Relaxed point defects in NbO2 (I41/a)

Each is one defect in a periodic cell, named by the atoms that it adds and removes. Nearby atoms may have rearranged, and its site needn't be the most stable one. Unless it was free, the lattice is the bulk crystal's, which may come from another functional.

One Nb vacancy (Nb31O64), relaxed in r2SCAN:
95
Lattice="-6.864 -6.864 -2.9952 0 0 11.9806 0 13.728 -23.9613" pbc="T T T"
O -5.156 7.096 -22.424
O -1.777 10.647 -22.417
O -6.752 5.128 -20.955
O -3.12 8.549 -21.005
Nb -5.027 8.578 -20.754
Nb -1.612 12.018 -20.838
Nb -5.167 5.023 -19.654
O -1.858 10.502 -19.515
O -5.167 7.043 -19.43
O -6.563 5.156 -17.977
O -3.271 8.557 -17.884
Nb -1.723 8.716 -16.632
O -5.186 3.267 -16.509
O -1.726 10.642 -16.49
O -5.174 7.176 -16.443
Nb -5.186 5.265 -16.286
O -3.09 8.536 -15.017
O -0.362 8.578 -14.999
O -6.704 5.15 -14.86
O -3.629 5.166 -14.943
Nb -5.012 8.63 -14.847
Nb -1.63 12.014 -14.835
Nb -5.136 5.065 -13.572
O -5.16 3.124 -13.467
O -1.696 6.528 -13.511
O -1.759 10.471 -13.545
O -5.166 7.152 -13.44
Nb -1.715 8.46 -13.3
Nb -5.334 1.494 -12.037
O -3.726 5.148 -11.961
O -3.263 8.528 -12.006
O -6.566 5.146 -11.93
O -0.197 8.651 -11.937
Nb -1.772 5.15 -11.838
O -5.161 3.083 -10.694
Nb -1.744 8.715 -10.653
O -5.156 0.376 -10.459
O -1.651 6.689 -10.454
Nb -5.133 5.02 -10.266
Nb -1.627 5.162 -9.155
O -3.156 1.803 -9.01
Nb -5.039 2.069 -8.975
O -0.394 8.614 -8.963
O -6.494 -1.693 -8.928
O -3.562 5.159 -8.909
Nb -5.174 -1.488 -7.492
O -5.168 0.426 -7.51
O -1.691 3.773 -7.493
O -1.719 6.536 -7.451
O -5.149 3.079 -7.287
Nb -1.759 8.463 -7.333
O -6.482 -1.709 -5.983
O -3.27 1.722 -6.003
O -0.191 8.65 -6.041
O -3.727 5.143 -5.936
Nb -5.324 1.697 -5.752
Nb -1.832 5.131 -5.849
Nb -1.714 1.599 -4.667
O -5.146 0.162 -4.455
O -1.628 6.668 -4.481
O -5.158 -3.819 -4.436
O -1.627 3.607 -4.431
Nb -5.143 -1.812 -4.159
Nb -1.619 5.154 -3.15
O -6.644 -1.783 -3.085
O -3.675 -1.799 -3.088
Nb -4.998 1.749 -3.132
O -0.345 1.683 -2.961
O -3.089 1.757 -3.013
O -1.796 -0.188 -1.555
O -5.183 0.471 -1.548
O -1.733 3.78 -1.541
O -5.157 -4.004 -1.412
Nb -1.73 1.852 -1.329
Nb -1.805 -1.713 -0.176
O -3.267 1.734 -0.011
O -0.201 1.67 -0.032
Nb -5.315 -5.229 0.202
O -6.562 -1.66 0.198
O -3.719 -1.707 0.167
Nb -1.744 1.598 1.317
Nb -5.136 -1.718 1.369
O -5.162 -3.741 1.5
O -1.762 -0.335 1.538
O -1.659 3.618 1.559
O -0.346 1.674 2.982
O -3.848 -1.675 3.052
O -1.826 -0.171 4.398
O -5.167 -3.626 4.534
Nb -1.745 1.839 4.666
Nb -5.297 -5.153 5.842
Nb -1.835 -1.686 5.826
O -0.178 1.69 5.915
O -3.842 -1.703 5.997
O -1.747 -0.329 7.503

One interstitial He atom (HeNb32O64), relaxed in r2SCAN with the lattice free:
97
Lattice="6.856 -6.8505 2.9944 6.8898 6.8838 2.9929 6.9234 20.6172 14.9662" pbc="T T T"
O 1.739 0.19 1.523
Nb 5.041 5.153 2.812
O 6.68 -5.126 2.925
O 3.614 1.737 3.025
O 6.698 1.735 3.052
Nb 5.027 -1.704 3.166
Nb 8.592 -1.57 4.313
Nb 5.147 1.872 4.325
Nb 8.615 5.019 4.334
O 8.602 0.34 4.492
O 8.6 3.1 4.502
O 5.158 3.799 4.52
O 5.165 6.546 4.487
O 8.556 -3.589 4.556
Nb 8.455 8.594 5.827
O 6.534 1.685 5.93
O 10.489 1.746 5.934
O 9.984 -1.714 5.994
O 7.274 5.232 5.966
O 10.002 5.168 5.973
O 3.775 8.585 5.988
O 6.536 8.58 5.994
Nb 8.446 1.726 6.141
Nb 5.352 5.166 6.132
Nb 12.024 1.61 7.301
O 8.622 0.192 7.432
O 8.583 3.284 7.419
O 12.048 3.634 7.538
O 12.019 6.719 7.525
O 8.628 7.221 7.477
O 8.613 9.965 7.463
O 5.184 10.661 7.461
Nb 5.153 8.743 7.625
Nb 8.638 11.888 7.645
Nb 8.631 5.302 7.664
Nb 12.202 5.184 8.816
O 6.691 8.561 8.906
O 7.073 12.056 8.887
O 10.161 5.179 9.043
O 14.12 5.199 9.003
O 10.644 8.642 8.987
O 10.16 12.018 8.976
Nb 8.714 8.598 9.151
Nb 5.068 12.029 9.156
Nb 8.591 12.165 10.311
O 12.35 10.522 10.421
O 12.076 13.574 10.42
O 12.064 6.58 10.466
O 8.592 7.072 10.525
O 8.317 10.124 10.523
He 10.334 10.323 10.472
O 8.604 14.066 10.478
Nb 12.077 8.48 10.634
Nb 15.601 8.617 11.788
Nb 11.954 12.048 11.793
O 6.548 15.446 11.941
O 10.507 15.466 11.902
O 10.507 8.627 11.968
O 10.023 12.004 11.957
O 13.977 12.085 12.038
O 13.595 8.59 12.058
Nb 8.466 15.462 12.128
Nb 12.03 8.758 13.3
Nb 15.515 11.902 13.319
Nb 12.037 15.343 13.281
O 8.649 13.926 13.419
O 8.62 17.012 13.407
O 15.484 9.984 13.483
O 12.055 10.68 13.482
O 12.039 13.425 13.467
O 12.085 17.362 13.525
O 12.046 20.454 13.512
Nb 8.644 19.036 13.644
Nb 15.316 15.48 14.812
Nb 12.222 18.919 14.803
O 14.132 12.065 14.95
O 16.893 12.061 14.956
O 13.394 15.414 14.978
O 10.666 15.478 14.971
O 10.179 18.9 15.01
O 14.134 18.961 15.014
O 10.684 22.36 14.95
Nb 12.213 12.051 15.117
O 15.51 16.847 16.424
O 12.068 17.545 16.442
O 12.112 24.235 16.389
O 15.502 14.1 16.458
O 12.066 20.305 16.452
Nb 12.053 15.626 16.611
Nb 15.521 18.774 16.62
Nb 12.076 22.216 16.631
Nb 15.641 22.349 17.779
O 13.97 18.91 17.892
O 17.054 18.909 17.919
O 13.988 25.772 18.019
Nb 15.627 15.493 18.132
O 18.929 20.456 19.422

One interstitial C atom (CNb32O64), relaxed in r2SCAN with the lattice free:
97
Lattice="6.8985 -6.8496 2.9945 6.8913 6.8403 2.9895 6.8655 20.5263 14.9963" pbc="T T T"
O 1.689 0.169 1.487
Nb 5.276 5.109 2.82
O 6.686 -5.196 2.992
O 6.703 1.714 3.048
O 3.62 1.752 3.036
Nb 5.235 -1.708 3.2
Nb 5.162 1.844 4.336
O 8.628 -3.621 4.361
O 8.592 0.304 4.488
O 8.612 3.036 4.492
O 5.191 3.781 4.539
O 5.156 6.482 4.516
Nb 8.595 4.954 4.607
Nb 8.586 -1.629 4.678
O 10.162 5.098 5.842
Nb 8.463 8.57 5.823
O 10.5 1.682 5.915
O 6.575 8.667 5.917
O 10.151 -1.735 6.036
O 6.547 1.73 6.021
O 7.116 4.999 5.982
O 3.76 8.458 6.041
Nb 5.096 5.158 6.149
Nb 8.468 1.66 6.172
Nb 12.042 1.569 7.3
Nb 8.675 5.251 7.307
O 5.548 6.71 7.278
Nb 8.58 11.799 7.285
O 8.672 3.213 7.532
O 11.968 3.576 7.545
O 8.623 7.163 7.467
O 8.59 9.891 7.53
O 5.158 10.588 7.482
O 12.03 6.664 7.573
Nb 5.17 8.622 7.661
Nb 11.881 5.106 8.857
O 9.955 11.936 8.933
O 9.963 5.121 9.027
O 13.924 5.11 9.008
O 6.712 8.584 8.977
O 10.672 8.564 8.971
O 7.182 11.915 9.007
Nb 8.745 8.541 9.165
Nb 5.233 11.932 9.166
O 8.58 6.978 10.404
O 12.021 6.496 10.516
O 8.579 10.036 10.517
O 11.941 10.495 10.503
Nb 8.631 12.141 10.45
O 8.399 14.056 10.514
O 15.459 6.976 10.557
Nb 12.016 8.416 10.654
O 10.466 12.809 11.288
Nb 15.637 8.525 11.835
Nb 12.282 12.008 11.857
O 14.165 11.96 11.898
O 10.483 15.415 11.936
O 13.554 8.574 11.982
O 6.519 15.442 12.011
O 10.492 8.515 12.061
C 9.862 12.057 12.177
Nb 8.436 15.446 12.165
Nb 12.047 8.674 13.327
Nb 12.043 15.255 13.291
Nb 8.553 18.896 13.3
O 15.455 9.897 13.428
O 12.089 10.606 13.485
O 12.035 13.313 13.519
O 8.505 13.901 13.502
O 12.086 20.314 13.525
O 8.587 16.922 13.646
O 12.029 17.258 13.573
Nb 15.463 11.819 13.671
Nb 15.336 15.322 14.819
O 17.025 11.925 14.949
Nb 11.88 18.804 14.853
O 14.009 18.78 14.929
O 13.903 11.947 14.965
O 13.422 15.329 14.994
O 10.663 15.352 15
O 9.976 18.82 14.997
O 10.673 22.181 14.973
Nb 11.829 11.952 15.143
Nb 15.317 18.599 16.388
O 11.984 24.109 16.423
O 15.473 13.966 16.522
O 15.432 16.638 16.517
O 12.095 17.441 16.474
O 12.066 20.176 16.477
Nb 12.039 15.512 16.65
Nb 12.044 22.098 16.684
Nb 15.635 22.19 17.843
O 14.027 18.83 18.042
O 16.793 18.796 17.991
O 14.057 25.651 18
Nb 15.652 15.344 18.123
O 18.904 20.31 19.433

One interstitial B atom (BNb32O64, net moment 3 μB), relaxed in r2SCAN with the lattice free:
97
Lattice="6.9084 -6.9128 2.9785 6.889 6.8936 2.9787 6.8641 20.7004 14.9061" pbc="T T T"
O 1.84 0.242 1.454
Nb 4.987 5.131 2.834
O 6.783 -5.166 2.998
O 3.605 1.732 3.043
O 6.69 1.818 3.018
Nb 4.99 -1.685 3.152
Nb 8.557 -1.636 4.265
Nb 5.152 1.87 4.327
Nb 8.527 5.182 4.309
O 8.612 0.295 4.436
O 9.078 3.141 4.36
O 5.172 6.526 4.444
O 5.114 3.798 4.486
O 8.615 -3.621 4.561
Nb 8.472 8.631 5.806
O 9.964 -1.733 5.93
O 10.54 1.621 5.944
O 6.6 1.775 5.888
O 7.201 5.169 5.899
O 9.966 5.234 5.947
O 3.759 8.627 6
O 6.544 8.616 5.989
Nb 8.554 1.699 6.102
Nb 5.266 5.188 6.118
Nb 12.063 1.574 7.332
O 8.595 0.181 7.409
O 8.619 3.275 7.37
O 12.037 3.645 7.43
O 8.585 7.211 7.432
O 8.604 9.988 7.449
O 5.15 10.699 7.418
O 12.073 6.73 7.497
Nb 8.594 5.296 7.613
Nb 5.159 8.766 7.631
Nb 8.59 11.914 7.566
Nb 12.182 5.167 8.762
O 10.142 12.07 8.835
O 14.106 5.164 8.945
O 6.725 8.619 8.889
O 10.672 8.606 8.935
O 7.074 12.08 8.892
O 10.14 5.174 8.98
Nb 8.751 8.594 9.12
Nb 5.018 12.078 9.068
Nb 8.638 12.175 10.229
O 12.081 6.568 10.414
O 12.066 10.532 10.396
O 12.045 13.634 10.375
O 8.62 14.094 10.411
O 8.627 7.049 10.488
O 8.621 10.142 10.483
Nb 12.108 8.498 10.578
Nb 15.642 8.619 11.724
Nb 11.914 12.094 11.748
O 10.559 8.609 11.931
O 10.012 12.047 11.929
O 6.491 15.47 11.925
O 13.632 8.629 11.989
O 13.941 12.068 11.988
Nb 8.456 15.496 12.034
O 10.539 15.543 11.951
Nb 12.076 8.778 13.249
Nb 15.494 11.914 13.254
O 8.593 13.899 13.277
Nb 12.1 15.42 13.26
O 15.507 9.991 13.433
O 12.048 10.698 13.414
O 8.5 17.022 13.371
O 12.166 17.451 13.405
O 12.007 20.516 13.423
O 12.01 13.504 13.468
Nb 8.55 19.029 13.573
Nb 12.263 19.017 14.686
Nb 15.391 15.476 14.76
O 16.899 12.03 14.913
O 14.094 12.089 14.893
O 10.624 15.921 14.898
O 10.174 18.508 14.905
O 14.125 18.907 14.885
O 10.679 22.464 14.879
Nb 12.169 12.036 15.045
O 13.454 15.516 14.98
B 10.369 17.195 15.623
O 15.535 16.868 16.336
O 11.957 20.343 16.307
O 12.005 24.297 16.333
O 15.544 14.115 16.437
O 11.619 17.478 16.376
Nb 15.492 18.801 16.543
Nb 11.997 22.285 16.548
Nb 12.139 15.463 16.651
Nb 15.465 22.284 17.623
O 13.861 18.884 17.736
O 17.004 18.932 17.857
O 13.868 25.846 17.922
Nb 15.662 15.574 18.013
O 18.799 20.454 19.315

One interstitial Zn atom (Nb32O64Zn), relaxed in r2SCAN with the lattice free:
97
Lattice="6.9262 -6.8991 2.9928 6.8862 6.8601 2.9952 6.8483 20.6215 14.9683" pbc="T T T"
Nb 3.411 0.248 1.511
Nb 4.986 5.202 2.785
O 6.654 -5.07 2.997
O 3.852 1.593 3.025
Nb 5.139 -1.724 3.153
O 6.686 1.759 3.154
Nb 8.645 -1.655 4.319
Nb 8.481 4.931 4.341
Nb 5.222 1.881 4.418
O 8.592 0.277 4.509
O 8.668 3.04 4.517
O 5.112 3.775 4.473
O 5.135 6.539 4.5
O 8.209 7.029 4.489
O 8.655 -3.646 4.587
O 6.552 1.709 5.949
O 10.509 1.656 5.864
O 10.005 5.36 5.893
O 6.478 8.618 5.936
Nb 8.545 8.557 5.859
O 10.001 -1.722 5.999
O 7.19 5.074 5.986
O 3.781 8.571 6.04
Nb 8.548 1.671 6.164
Nb 5.258 5.165 6.157
Nb 12.033 1.56 7.334
O 8.678 3.265 7.394
O 8.606 0.156 7.481
O 11.931 3.604 7.518
O 12.078 6.65 7.502
O 8.591 7.189 7.489
O 8.66 9.948 7.492
O 5.138 10.688 7.507
Nb 5.224 8.758 7.58
Nb 8.585 11.854 7.631
Nb 8.597 5.262 7.671
Nb 12.217 5.129 8.812
O 6.757 8.641 8.903
O 10.146 12.016 8.885
O 14.133 5.105 9.007
O 10.157 5.182 9.012
O 10.707 8.558 8.952
O 7.067 11.997 8.976
Nb 8.75 8.574 9.166
Nb 5.016 12.049 9.159
Nb 8.645 12.165 10.293
O 12.045 10.452 10.41
O 12.094 6.521 10.463
O 8.636 7.047 10.532
O 8.69 10.126 10.517
O 12.099 13.541 10.484
O 8.658 14.067 10.468
Nb 12.071 8.436 10.661
Nb 15.674 8.578 11.803
Nb 11.924 11.992 11.802
O 6.696 15.517 11.777
O 10.572 15.455 11.896
O 10.538 8.525 12.037
O 13.635 8.604 12.007
O 13.965 11.97 12.05
O 10.022 12.051 11.999
Nb 8.573 15.468 12.134
Nb 12.1 8.71 13.317
Nb 15.523 11.864 13.323
Nb 12.091 15.331 13.281
O 8.563 13.919 13.421
O 15.615 9.955 13.474
O 12.021 10.632 13.508
O 12.082 13.427 13.451
O 8.623 17.006 13.458
O 11.988 17.364 13.537
O 12.082 20.424 13.542
Nb 8.555 19.047 13.646
Nb 15.369 15.454 14.814
Nb 12.279 18.894 14.833
O 10.627 15.426 14.941
O 14.166 18.838 14.936
O 14.154 11.999 14.963
O 16.906 12.031 15.014
O 13.437 15.505 14.976
O 10.688 22.217 14.98
Nb 12.206 12.021 15.115
O 10.083 19.142 15.095
O 12.105 13.586 16.37
O 15.577 16.834 16.412
O 11.965 17.543 16.414
Zn 12.561 22.424 16.402
O 12.05 24.309 16.45
O 15.403 14.071 16.463
O 12.266 20.257 16.469
Nb 12.027 15.596 16.614
Nb 15.53 18.738 16.632
Nb 15.612 22.288 17.828
O 13.961 18.771 17.911
O 17.048 18.919 17.931
O 13.859 25.697 17.961
Nb 15.564 15.462 18.112

One interstitial Cl atom (ClNb32O64, net moment 1 μB), relaxed in r2SCAN with the lattice free:
97
Lattice="6.8833 -6.845 3.0115 6.925 6.8807 2.9971 6.9715 20.5942 14.9888" pbc="T T T"
O 4.314 2.969 2.937
O 6.741 1.896 2.997
Nb 5.054 4.829 3.014
Cl 3.481 0.73 3.114
Nb 5.072 -1.752 3.168
Nb 8.65 -1.573 4.307
Nb 8.642 4.984 4.327
Nb 5.225 1.822 4.367
O 5.199 6.436 4.411
O 5.435 -0.218 4.507
O 8.553 0.351 4.458
O 8.612 3.074 4.515
O 8.487 7.05 4.459
O 8.574 -3.61 4.561
O 5.467 3.874 4.689
Nb 8.229 8.605 5.778
O 10.486 1.694 5.876
O 10.041 -1.603 5.951
O 6.555 1.7 5.979
O 10.023 4.961 6.009
O 7.314 5.22 5.98
O 3.761 8.548 5.978
O 6.39 8.505 5.985
Nb 8.491 1.701 6.165
Nb 5.389 5.203 6.209
Nb 11.987 1.569 7.269
O 8.592 0.139 7.437
O 8.704 9.894 7.361
O 5.159 10.667 7.448
O 8.526 3.218 7.519
O 12.176 3.6 7.527
Nb 8.631 5.257 7.632
O 8.381 7.167 7.643
Nb 8.712 11.853 7.627
Nb 5.134 8.755 7.674
Nb 12.293 5.152 8.835
O 7.139 11.949 8.906
O 10.26 11.98 8.936
O 14.205 5.127 9.018
O 10.203 5.219 8.959
O 10.726 8.632 8.957
O 6.718 8.721 8.959
Nb 8.774 8.594 9.127
Nb 5.127 12.027 9.169
Nb 8.705 12.097 10.287
O 12.155 10.51 10.441
O 12.118 6.558 10.493
O 8.729 7.074 10.468
O 12.105 13.606 10.517
O 8.675 14.022 10.516
O 8.657 10.112 10.588
Nb 12.122 8.481 10.672
Nb 15.657 8.539 11.825
Nb 12.023 12.033 11.83
O 10.569 8.602 12.015
O 10.1 12.008 11.995
O 6.586 15.448 11.967
O 10.559 15.454 11.986
O 13.63 8.596 12.095
O 14.047 11.981 12.113
Nb 8.515 15.421 12.137
Nb 12.069 8.755 13.345
Nb 15.633 11.861 13.318
Nb 12.112 15.45 13.307
O 8.657 13.903 13.449
O 8.709 16.986 13.382
O 15.608 9.952 13.509
O 12.128 10.699 13.536
O 12.145 13.465 13.457
O 12.146 20.446 13.544
O 12.14 17.385 13.624
Nb 8.759 18.987 13.666
Nb 15.433 15.434 14.826
O 14.295 12.151 14.92
Nb 12.333 18.938 14.88
O 17.028 12.031 14.965
Nb 12.371 12.194 14.987
O 10.724 15.43 14.986
O 13.506 15.374 15.005
O 14.242 18.887 14.986
O 10.763 22.372 15.039
O 10.26 18.929 15.082
O 12.455 24.479 16.224
O 15.633 14.077 16.47
O 15.594 16.798 16.452
O 12.154 17.486 16.492
O 12.31 20.292 16.504
Nb 12.107 15.549 16.619
Nb 15.634 18.733 16.643
Nb 12.173 22.263 16.601
Nb 15.713 22.327 17.814
O 13.653 15.444 17.901
O 14.083 18.785 17.923
O 14.108 25.718 17.928
O 17.164 18.891 17.967
Nb 15.635 15.449 18.136
O 19.051 20.207 19.497
